Relaxed structures from a DFT study of an O vacancy near the interface of Al2O3 on Si(001)

They can include metastable forms and reference structures, such as a clean host or a free molecule. Learned potentials proposed many of the starting structures, and made any amorphous part.

A periodic cell (Al54H4O92Si104, charge +2), relaxed in r2SCAN:
254
Lattice="10.8885 0 0 0 10.8885 0 0.0498 0.3116 31.9149" pbc="T T T"
O 1.47 4.262 0.02
O 4.034 7.1 0.113
Si 0.243 5.297 0.512
Si 5.103 5.925 0.526
Si 6.007 10.428 0.492
Si 8.368 2.577 0.553
Si 7.74 8.762 0.625
Si 10.689 0.428 0.678
Si 2.572 3.194 0.672
Si 3.039 8.262 0.706
Si 6.867 1.335 1.842
Si 1.383 6.964 1.795
Si 6.809 6.975 1.825
Si 1.437 1.551 1.933
Si 9.575 4.163 1.864
Si 9.489 9.689 1.88
Si 4.104 4.343 1.976
Si 4.315 9.678 1.995
Si 5.517 2.84 3.142
Si 8.212 5.591 3.147
Si 2.845 0.161 3.219
Si 0.037 8.313 3.165
Si 8.208 0.133 3.344
Si 0.018 2.854 3.307
Si 2.707 5.663 3.302
Si 5.549 8.266 3.363
Si 6.864 4.217 4.524
Si 9.564 6.955 4.545
Si 1.425 9.675 4.53
Si 4.16 1.539 4.583
Si 1.388 4.246 4.627
Si 9.576 1.498 4.663
Si 4.112 6.958 4.657
Si 6.886 9.638 4.694
Si 5.502 5.559 5.938
Si 0.08 0.124 5.954
Si 5.494 0.159 5.98
Si 2.778 2.876 5.958
Si 8.203 2.891 5.965
Si 0.026 5.613 5.965
Si 2.756 8.342 5.97
Si 8.255 8.28 6.007
Si 1.423 1.497 7.312
Si 6.862 1.518 7.329
Si 4.144 4.226 7.307
Si 9.568 4.242 7.322
Si 6.857 6.919 7.317
Si 1.408 6.966 7.318
Si 4.123 9.684 7.328
Si 9.619 9.665 7.323
Si 2.764 0.142 8.706
Si 8.246 0.145 8.68
Si 0.046 2.86 8.679
Si 5.492 2.88 8.69
Si 2.79 5.594 8.672
Si 8.217 5.586 8.709
Si 0.069 8.322 8.707
Si 5.497 8.304 8.68
Si 4.139 1.506 10.02
Si 1.42 4.228 10.009
Si 4.149 6.939 10.049
Si 9.581 6.974 10.033
Si 6.883 9.664 10.02
Si 9.584 1.502 10.066
Si 6.86 4.221 10.051
Si 1.411 9.672 10.078
Si 5.537 0.17 11.365
Si 2.764 2.85 11.384
Si 8.191 2.852 11.439
Si 0.061 5.606 11.366
Si 5.543 5.605 11.442
Si 2.782 8.293 11.424
Si 8.229 8.316 11.435
Si 0.041 0.136 11.468
Si 4.18 4.169 12.691
Si 9.557 4.283 12.692
Si 4.203 9.682 12.672
Si 1.421 1.514 12.785
Si 6.841 1.48 12.824
Si 1.4 6.928 12.767
Si 6.919 6.956 12.836
Si 9.536 9.68 12.836
Si 2.833 5.514 14.025
Si 10.858 2.93 14.055
Si 5.548 8.414 14.119
Si 2.873 10.996 14.064
Si 5.467 2.863 14.185
Si 8.29 5.561 14.226
Si 10.9 8.272 14.164
Si 8.158 11.022 14.272
Si 4.187 6.943 15.262
Si 1.455 4.17 15.359
Si 1.46 9.671 15.355
Si 9.521 1.627 15.494
Si 6.864 4.185 15.537
Si 4.104 1.482 15.56
Si 9.616 6.936 15.654
Si 6.783 9.685 15.717
Si 0.464 0.574 16.435
Si 2.152 2.273 16.603
Si 2.706 8.134 16.621
Si 5.718 5.887 16.677
Si 0.535 5.804 16.755
Si 8.009 2.702 17.04
Si 8.009 8.092 17.032
Si 5.599 0.448 17.102
O 1.587 7.021 17.105
O 6.878 6.912 17.263
O 6.989 1.381 17.501
H 0.114 0.274 17.849
H 4.956 5.329 17.809
O 3.622 8.698 17.804
O 0.452 5.052 18.192
O 2.182 2.367 18.253
O 8.44 3.348 18.429
O 8.596 8.73 18.375
O 5.172 0.4 18.721
Al 1.624 0.877 19.322
Al 0.98 3.643 19.295
O 1.535 10.055 19.297
Al 7.035 0.833 19.402
Al 3.758 8.218 19.466
O 8.79 0.579 19.613
O 5.451 7.571 19.621
O 0.327 2.039 19.696
O 2.409 4.652 19.713
Al 1.127 6.056 19.799
O 5.287 4.717 19.855
O 7.915 5.587 19.871
Al 8.668 9.584 19.937
O 2.244 7.469 19.984
Al 7.813 3.759 20.107
Al 6.234 6.092 20.117
O 10.689 7.237 20.121
O 6.663 2.346 20.182
O 6.917 10.088 20.21
Al 0.878 8.798 20.369
Al 4.386 11.077 20.399
O 0.094 4.722 20.526
O 2.888 1.106 20.556
Al 9.853 1.522 20.664
Al 3.832 4.448 20.68
O 4.282 9.384 20.691
Al 9.151 6.575 20.752
O 10.192 9.649 20.811
Al 6.034 8.698 20.97
O 8.103 8.085 21.106
O 9.091 3.044 21.203
O 5.336 0.747 21.775
Al 5.923 2.513 21.827
O 4.172 3.049 21.761
O 6.114 6.613 21.837
O 6.95 4.06 22.016
O 10.645 0.905 22.085
Al 2.729 2.002 22.092
O 3.399 5.547 22.068
O 1.391 9.206 22.133
Al 10.53 4.375 22.195
O 1.503 3.287 22.252
O 9.097 5.631 22.276
Al 10.647 10.009 22.542
O 6.216 9.172 22.73
Al 4.677 6.457 22.836
Al 8.17 8.47 22.91
Al 6.636 10.973 22.934
O 7.222 1.77 22.992
Al 8.327 3.139 22.995
Al 2.187 4.705 23.056
O 0.72 5.641 23.078
Al 7.232 5.565 23.121
O 9.97 8.329 23.203
O 4.002 7.961 23.313
O 8.32 10.272 23.258
O 2.122 1.013 23.388
Al 2.436 8.748 23.436
O 10.076 3.118 23.497
Al 0.336 1.694 23.664
O 5.497 5.471 24.007
Al 10.876 7.009 23.981
O 7.631 7.157 23.972
O 7.949 4.339 24.324
Al 4.963 9.232 24.3
O 10.705 10.822 24.28
O 3.013 4.041 24.428
O 5.674 10.917 24.472
O 1.452 7.852 24.603
O 3.207 9.82 24.66
Al 4.801 4.075 24.761
Al 9.089 10.486 24.865
Al 2.21 0.454 25.137
Al 5.107 1.577 25.083
O 1.023 2.019 25.401
O 10.226 6.159 25.375
Al 8.848 5.061 25.62
Al 7.372 7.679 25.671
O 5.693 8.332 25.659
O 8.528 9.046 25.708
O 3.467 1.587 25.764
Al 2.309 3.157 25.903
O 8.545 0.613 26.212
Al 1.964 8.409 26.249
O 1.454 10.198 26.441
O 4.456 4.344 26.539
O 1.832 4.928 26.503
O 7.689 6.09 26.457
O 5.882 2.001 26.636
O 9.853 4.221 26.83
O 3.452 7.438 26.774
Al 0.269 5.721 26.925
Al 3.358 5.698 27.082
Al 7.358 1.359 27.233
O 0.774 7.496 27.213
Al 5.164 8.113 27.435
Al 8.22 9.739 27.39
Al 4.706 2.859 27.709
O 7.237 8.277 27.682
Al 0.404 10.863 27.729
O 2.691 2.907 27.785
Al 9.669 2.978 28.018
O 9.939 9.713 27.962
O 7.963 2.64 28.223
Al 7.593 6.578 28.188
O 5.639 6.546 28.281
O 7.056 10.867 28.258
O 10.607 1.513 28.351
O 4.663 9.422 28.404
Al 10.624 8.121 28.511
O 9.415 6.88 28.55
O 0.508 5.203 28.69
O 4.406 1.35 28.804
O 3.286 5.29 28.878
O 1.778 10.927 28.935
Al 2.68 1.531 28.971
O 5.579 3.771 28.989
Al 1.895 4.184 28.962
Al 5.437 10.753 29.13
O 7.946 5.214 29.31
Al 4.981 5.399 29.424
Al 7.26 3.634 29.553
Al 9.797 5.4 29.626
O 9.905 3.507 29.712
O 0.554 8.553 29.918
O 1.635 2.665 29.956
Al 10.833 2.052 30.185
Al 1.391 9.925 30.373
O 5.696 10.922 30.851
O 0.37 0.403 31.036
O 5.523 5.553 31.04
O 7.519 3.164 31.18
O 10.283 6.015 31.173
H 8.217 8.697 31.159
H 3.462 2.894 31.522
O 2.616 9.632 31.508
O 9.776 1.973 31.9

A periodic cell (Al54H4O92Si104, charge +1, net moment 1 μB), relaxed in r2SCAN:
254
Lattice="10.8885 0 0 0 10.8885 0 0.0498 0.3116 31.9149" pbc="T T T"
O 9.734 1.659 -0.001
O 4.07 7.086 0.103
Si 0.27 5.312 0.538
Si 6.02 10.44 0.512
Si 8.382 2.586 0.592
Si 5.132 5.912 0.558
Si 7.753 8.768 0.628
Si 10.707 0.428 0.717
Si 2.587 3.207 0.678
Si 3.074 8.251 0.703
Si 1.423 6.963 1.815
Si 6.841 6.971 1.836
Si 6.888 1.331 1.868
Si 1.463 1.558 1.946
Si 9.61 4.163 1.886
Si 9.51 9.677 1.892
Si 4.123 4.336 1.995
Si 4.335 9.671 2.003
Si 2.871 0.157 3.225
Si 5.539 2.835 3.159
Si 8.244 5.589 3.159
Si 0.066 8.307 3.175
Si 0.049 2.85 3.327
Si 2.737 5.657 3.322
Si 8.235 0.123 3.358
Si 5.575 8.259 3.37
Si 6.896 4.21 4.536
Si 1.454 9.669 4.542
Si 4.189 1.527 4.598
Si 1.421 4.238 4.649
Si 9.598 6.946 4.561
Si 9.608 1.486 4.677
Si 4.149 6.947 4.674
Si 6.914 9.626 4.709
Si 5.538 5.547 5.945
Si 0.115 0.113 5.959
Si 5.528 0.147 5.983
Si 2.812 2.864 5.965
Si 8.236 2.878 5.964
Si 0.059 5.602 5.971
Si 2.789 8.33 5.969
Si 8.287 8.269 6.009
Si 1.46 1.481 7.324
Si 6.9 1.504 7.336
Si 4.184 4.206 7.318
Si 9.603 4.224 7.327
Si 6.897 6.904 7.329
Si 1.446 6.952 7.327
Si 9.657 9.649 7.331
Si 4.157 9.669 7.333
Si 2.805 0.121 8.698
Si 8.286 0.128 8.669
Si 0.084 2.845 8.668
Si 5.533 2.859 8.685
Si 2.83 5.577 8.662
Si 8.258 5.564 8.7
Si 0.108 8.306 8.699
Si 5.534 8.29 8.668
Si 4.186 1.476 10.021
Si 1.463 4.207 10.007
Si 4.191 6.923 10.045
Si 9.629 6.945 10.029
Si 6.924 9.644 10.016
Si 9.628 1.482 10.061
Si 6.898 4.206 10.054
Si 1.455 9.648 10.08
Si 0.088 0.116 11.445
Si 5.576 0.134 11.357
Si 2.815 2.826 11.352
Si 8.236 2.83 11.409
Si 0.118 5.591 11.352
Si 5.584 5.594 11.421
Si 2.824 8.266 11.409
Si 8.265 8.28 11.399
Si 4.207 4.166 12.673
Si 9.61 4.258 12.669
Si 4.251 9.632 12.683
Si 1.49 1.485 12.763
Si 6.889 1.458 12.8
Si 1.461 6.9 12.777
Si 6.956 6.942 12.829
Si 9.589 9.624 12.794
Si 0.054 2.913 13.991
Si 2.884 5.483 14.036
Si 2.923 10.96 14.042
Si 5.513 2.859 14.12
Si 0.07 8.253 14.136
Si 5.578 8.35 14.134
Si 8.345 5.551 14.171
Si 8.202 10.957 14.187
Si 9.625 1.531 15.349
Si 4.232 6.878 15.347
Si 1.477 4.16 15.379
Si 1.529 9.623 15.363
Si 4.154 1.488 15.508
Si 6.919 4.173 15.482
Si 9.665 6.914 15.624
Si 6.835 9.661 15.693
Si 0.548 0.556 16.396
Si 2.216 2.262 16.57
Si 2.726 8.075 16.643
Si 5.841 5.852 16.724
Si 8.153 2.639 16.787
Si 0.534 5.778 16.767
Si 5.679 0.486 16.998
Si 8.089 8.092 16.97
O 1.599 6.977 17.185
O 6.954 6.93 17.306
O 7.112 1.38 17.402
H 0.182 0.32 17.825
H 5.208 5.267 17.943
O 3.599 8.667 17.859
O 8.779 3.33 18.101
O 2.24 2.347 18.24
O 0.382 5.05 18.243
O 8.727 8.707 18.317
O 5.231 0.564 18.646
Al 1.021 3.623 19.244
Al 1.674 0.835 19.273
Al 7.082 0.899 19.282
O 1.485 10.019 19.352
Al 3.669 8.232 19.519
O 8.818 0.609 19.602
O 2.43 4.688 19.624
O 0.423 2.017 19.707
Al 8.181 3.722 19.686
O 7.851 5.497 19.817
Al 1.061 6.042 19.805
O 5.304 7.411 19.772
Al 8.674 9.619 19.816
O 6.836 2.554 19.878
O 6.917 10.066 19.946
O 2.17 7.464 20.07
Al 6.16 5.94 20.193
O 10.595 7.179 20.163
Al 4.515 0.277 20.303
O 5.236 4.474 20.263
Al 0.795 8.768 20.396
O 2.944 1.049 20.541
Al 9.917 1.525 20.629
O 4.349 9.479 20.594
O 0.24 4.66 20.65
Al 9.015 6.607 20.748
Al 3.612 4.439 20.819
Al 6.063 8.749 20.821
O 10.098 9.597 20.828
O 9.196 3.1 20.983
O 7.955 8.06 21.052
Al 5.778 2.918 21.293
O 5.663 0.991 21.543
O 3.993 2.99 21.812
O 6.085 6.374 21.919
O 10.674 0.867 22.039
Al 2.636 1.846 22.118
Al 10.199 4.274 22.142
O 3.199 5.514 22.186
O 8.903 5.613 22.241
O 1.285 9.163 22.158
O 6.864 3.776 22.393
O 1.361 3.052 22.516
O 6.197 9.184 22.592
Al 10.556 9.995 22.553
Al 4.582 6.423 22.845
Al 8.027 8.506 22.881
Al 6.512 11.012 22.962
Al 1.955 4.612 23.149
O 0.452 5.481 23.194
Al 7.173 5.539 23.198
O 3.927 7.981 23.244
O 9.838 8.315 23.2
O 8.216 10.348 23.217
O 2.166 0.769 23.391
O 9.764 2.954 23.475
Al 2.317 8.706 23.454
Al 0.284 1.704 23.618
Al 7.978 2.995 23.562
O 6.947 1.637 23.987
Al 10.739 6.981 24.003
O 7.538 7.193 23.998
O 5.385 5.546 24.114
O 5.297 10.826 24.295
O 10.58 10.858 24.253
Al 4.799 9.142 24.365
O 2.948 4.067 24.475
O 7.852 4.438 24.56
O 1.352 7.773 24.59
Al 4.672 4.199 24.869
O 3.056 9.612 24.87
Al 8.966 10.596 24.855
Al 5.288 1.553 25.021
Al 2.236 0.476 25.165
O 1.045 2.036 25.329
O 10.128 6.256 25.485
O 3.556 1.66 25.656
Al 7.313 7.735 25.7
O 5.628 8.347 25.703
O 8.395 9.154 25.698
Al 8.79 5.161 25.804
Al 2.272 3.176 25.934
Al 1.961 8.492 26.196
O 8.549 0.677 26.29
O 1.375 10.297 26.449
O 1.781 4.968 26.522
O 5.901 2.085 26.61
O 4.402 4.395 26.61
O 7.603 6.182 26.555
O 3.419 7.46 26.814
O 9.837 4.267 26.908
Al 0.252 5.806 26.984
Al 3.276 5.741 27.15
O 0.78 7.579 27.222
Al 7.355 1.443 27.29
Al 8.181 9.812 27.412
Al 5.108 8.143 27.494
Al 4.687 2.882 27.719
O 7.203 8.358 27.742
O 2.64 2.91 27.779
Al 0.354 10.904 27.77
O 9.894 9.748 27.977
Al 9.653 3.029 28.102
O 7.943 2.716 28.288
Al 7.558 6.671 28.28
O 7.009 10.939 28.274
O 10.571 1.55 28.406
O 5.607 6.615 28.377
O 4.616 9.485 28.415
Al 10.611 8.175 28.522
O 9.414 6.917 28.558
O 0.51 5.272 28.735
O 4.385 1.387 28.794
O 3.252 5.3 28.927
O 1.758 10.946 28.946
Al 2.653 1.548 28.986
O 5.558 3.808 28.995
Al 1.855 4.209 29.047
Al 5.411 10.792 29.164
O 7.937 5.28 29.37
Al 4.947 5.424 29.473
Al 7.223 3.708 29.621
Al 9.794 5.457 29.679
O 9.932 3.564 29.771
O 0.521 8.598 29.935
O 1.626 2.672 29.979
Al 10.82 2.075 30.256
Al 1.397 9.941 30.398
O 5.686 10.962 30.871
O 0.396 0.42 31.066
O 5.541 5.514 31.071
O 7.537 3.186 31.213
O 10.3 6.069 31.212
H 8.219 8.71 31.154
H 3.474 2.917 31.517
O 2.656 9.601 31.478
O 1.538 4.586 31.907

A periodic cell (Al54H4O92Si104, charge +1, net moment 1 μB), relaxed in r2SCAN:
254
Lattice="10.8885 0 0 0 10.8885 0 0.0498 0.3116 31.9149" pbc="T T T"
O 1.433 4.283 0.048
O 4.061 7.127 0.093
Si 6.047 10.443 0.497
Si 8.412 2.609 0.618
Si 0.244 5.351 0.574
Si 5.147 5.981 0.559
Si 3.039 8.303 0.622
Si 7.78 8.78 0.638
Si 10.754 0.483 0.682
Si 2.56 3.234 0.689
Si 1.428 7.006 1.805
Si 6.9 1.345 1.86
Si 9.605 4.191 1.923
Si 6.843 7.012 1.862
Si 9.548 9.717 1.862
Si 1.461 1.596 1.98
Si 4.139 4.365 1.962
Si 4.31 9.705 1.953
Si 5.545 2.859 3.146
Si 2.876 0.183 3.227
Si 8.232 5.615 3.183
Si 0.072 8.339 3.172
Si 8.254 0.14 3.344
Si 2.751 5.686 3.3
Si 0.047 2.883 3.356
Si 5.548 8.305 3.356
Si 6.889 4.228 4.548
Si 1.459 9.693 4.548
Si 4.196 1.555 4.596
Si 1.433 4.275 4.649
Si 9.601 6.977 4.563
Si 9.605 1.505 4.688
Si 4.148 6.972 4.671
Si 6.913 9.656 4.695
Si 0.115 0.134 5.967
Si 5.534 0.175 5.982
Si 2.815 2.89 5.966
Si 8.233 2.896 5.976
Si 0.064 5.631 5.973
Si 5.532 5.571 5.952
Si 2.789 8.35 5.975
Si 8.279 8.294 6.006
Si 1.463 1.505 7.329
Si 4.182 4.23 7.329
Si 9.609 4.247 7.331
Si 6.897 6.924 7.335
Si 1.446 6.975 7.338
Si 4.163 9.69 7.334
Si 9.651 9.669 7.336
Si 6.898 1.524 7.351
Si 2.807 0.141 8.703
Si 8.284 0.145 8.683
Si 0.086 2.867 8.68
Si 5.528 2.879 8.699
Si 2.827 5.597 8.677
Si 8.26 5.582 8.706
Si 0.102 8.324 8.707
Si 5.535 8.309 8.678
Si 4.183 1.493 10.038
Si 1.466 4.224 10.026
Si 9.628 6.961 10.043
Si 6.924 9.659 10.034
Si 9.625 1.502 10.071
Si 6.9 4.223 10.063
Si 4.19 6.941 10.059
Si 1.452 9.667 10.085
Si 5.575 0.15 11.376
Si 2.818 2.842 11.379
Si 8.228 2.842 11.426
Si 0.113 5.601 11.37
Si 5.585 5.607 11.432
Si 2.82 8.286 11.42
Si 8.265 8.291 11.419
Si 0.086 0.134 11.453
Si 4.227 4.173 12.701
Si 9.6 4.267 12.687
Si 4.245 9.652 12.701
Si 1.478 1.5 12.781
Si 6.883 1.471 12.829
Si 1.461 6.913 12.787
Si 6.953 6.947 12.848
Si 9.587 9.647 12.808
Si 0.03 2.913 14.015
Si 2.89 5.494 14.041
Si 0.07 8.273 14.141
Si 5.572 8.359 14.145
Si 2.92 10.989 14.064
Si 5.524 2.868 14.178
Si 8.333 5.548 14.198
Si 8.194 10.968 14.216
Si 9.607 1.536 15.402
Si 1.477 4.162 15.367
Si 4.24 6.88 15.361
Si 1.537 9.634 15.37
Si 4.14 1.504 15.562
Si 6.947 4.16 15.562
Si 9.653 6.936 15.616
Si 6.817 9.665 15.713
Si 0.547 0.552 16.411
Si 2.186 2.279 16.611
Si 2.74 8.09 16.647
Si 0.54 5.807 16.712
Si 5.836 5.846 16.753
Si 8.155 2.602 16.911
Si 5.651 0.472 17.045
Si 8.07 8.088 16.979
O 1.596 6.999 17.157
O 6.947 6.923 17.338
O 7.067 1.364 17.484
H 0.178 0.304 17.84
O 3.592 8.655 17.891
H 5.189 5.275 17.975
O 0.399 5.069 18.179
O 2.132 2.38 18.291
O 8.825 3.223 18.254
O 8.704 8.697 18.324
O 5.173 0.514 18.705
Al 0.839 3.602 19.215
Al 1.578 0.829 19.298
Al 6.966 0.838 19.39
O 1.467 10.004 19.358
Al 3.619 8.18 19.542
O 8.696 0.535 19.66
O 0.277 1.989 19.714
Al 8.193 3.637 19.831
O 2.186 4.646 19.838
Al 0.943 6.029 19.776
O 5.24 7.344 19.81
O 6.786 2.542 19.923
O 7.769 5.378 19.899
Al 8.604 9.515 19.864
O 6.849 9.951 20.022
O 2.105 7.424 20.062
Al 6.071 5.854 20.222
O 10.541 7.174 20.201
Al 4.398 0.22 20.348
O 5.081 4.424 20.297
O 10.638 4.666 20.439
Al 0.764 8.759 20.41
O 2.827 1.01 20.618
Al 9.827 1.393 20.657
O 4.275 9.416 20.656
Al 9.03 6.41 20.78
O 10.078 9.575 20.795
Al 3.47 4.38 20.932
Al 5.991 8.643 20.883
O 7.945 7.904 21.082
Al 5.681 2.896 21.303
O 9.033 2.89 21.286
O 5.65 0.941 21.498
O 3.936 2.909 21.867
O 10.676 0.799 22.024
O 6.036 6.299 21.951
Al 2.471 1.93 22.123
O 1.314 3.294 22.165
Al 10.401 4.227 22.163
O 1.244 9.167 22.175
O 3.223 5.433 22.334
O 8.87 5.423 22.335
O 6.775 3.706 22.443
O 6.133 9.153 22.648
Al 10.401 9.91 22.562
O 8.358 10.142 22.827
Al 6.668 10.964 22.784
Al 8.11 8.358 22.874
Al 4.601 6.282 22.998
O 0.508 5.551 23.057
Al 8.215 2.946 23.195
Al 7.15 5.48 23.164
O 9.892 8.188 23.192
Al 1.954 4.587 23.26
O 3.968 7.858 23.26
Al 2.385 8.648 23.364
O 1.875 1.143 23.586
Al 0.114 1.539 23.603
O 9.988 3.044 23.609
O 7.678 1.363 23.675
Al 10.829 6.947 24.006
O 7.569 7.096 24.002
O 5.507 5.428 24.195
Al 4.918 9.205 24.161
O 5.6 10.933 24.284
O 10.393 10.886 24.278
O 3.203 9.852 24.388
O 2.547 3.818 24.62
O 1.463 7.726 24.574
Al 8.66 10.917 24.607
O 7.709 4.18 24.695
Al 5.125 1.535 25.05
Al 2.257 0.316 25.19
Al 5.861 4.174 25.309
O 10.186 6.151 25.435
O 8.159 9.378 25.38
O 5.582 8.36 25.604
O 3.529 1.484 25.689
Al 7.301 7.804 25.66
Al 8.814 5.103 25.767
Al 2.282 2.908 26.048
O 1.051 1.572 26.122
O 8.501 0.804 26.235
Al 1.917 8.294 26.241
O 1.568 10.022 26.372
O 5.954 2.294 26.502
O 7.576 6.122 26.477
O 4.688 4.479 26.616
O 3.43 7.402 26.742
O 1.807 4.873 26.82
O 9.836 4.271 26.94
Al 3.406 5.669 27.066
Al 0.219 5.76 27.066
O 0.725 7.496 27.213
Al 8.245 9.951 27.154
Al 7.351 1.522 27.287
Al 0.47 0.278 27.426
Al 5.057 8.171 27.372
O 7.388 8.393 27.494
O 9.986 9.868 27.625
O 2.935 2.952 27.765
Al 4.786 2.99 27.82
Al 9.612 3.059 28.164
Al 7.612 6.736 28.206
O 7.013 10.959 28.163
O 7.884 2.796 28.306
O 5.69 6.744 28.339
O 4.661 9.507 28.333
Al 10.554 8.329 28.384
O 10.481 1.571 28.465
O 9.417 6.999 28.521
O 4.52 1.423 28.81
Al 1.901 4.336 28.826
O 0.477 5.344 28.824
O 1.799 11.076 28.795
O 3.349 5.388 28.875
Al 2.759 1.62 28.975
O 5.61 3.916 29.075
Al 5.475 10.782 29.127
O 7.955 5.375 29.359
Al 5.013 5.566 29.466
Al 7.272 3.808 29.689
Al 9.797 5.554 29.72
O 1.643 2.805 29.801
O 9.876 3.631 29.813
O 0.404 8.782 29.818
Al 10.864 2.156 30.206
Al 1.395 10.056 30.246
O 5.753 10.909 30.836
O 0.519 0.552 31.045
O 5.617 5.651 31.059
H 8.221 8.702 31.164
O 7.533 3.273 31.278
O 10.264 6.151 31.27
O 2.628 9.584 31.334
H 3.386 2.903 31.502
O 9.799 2.003 31.906
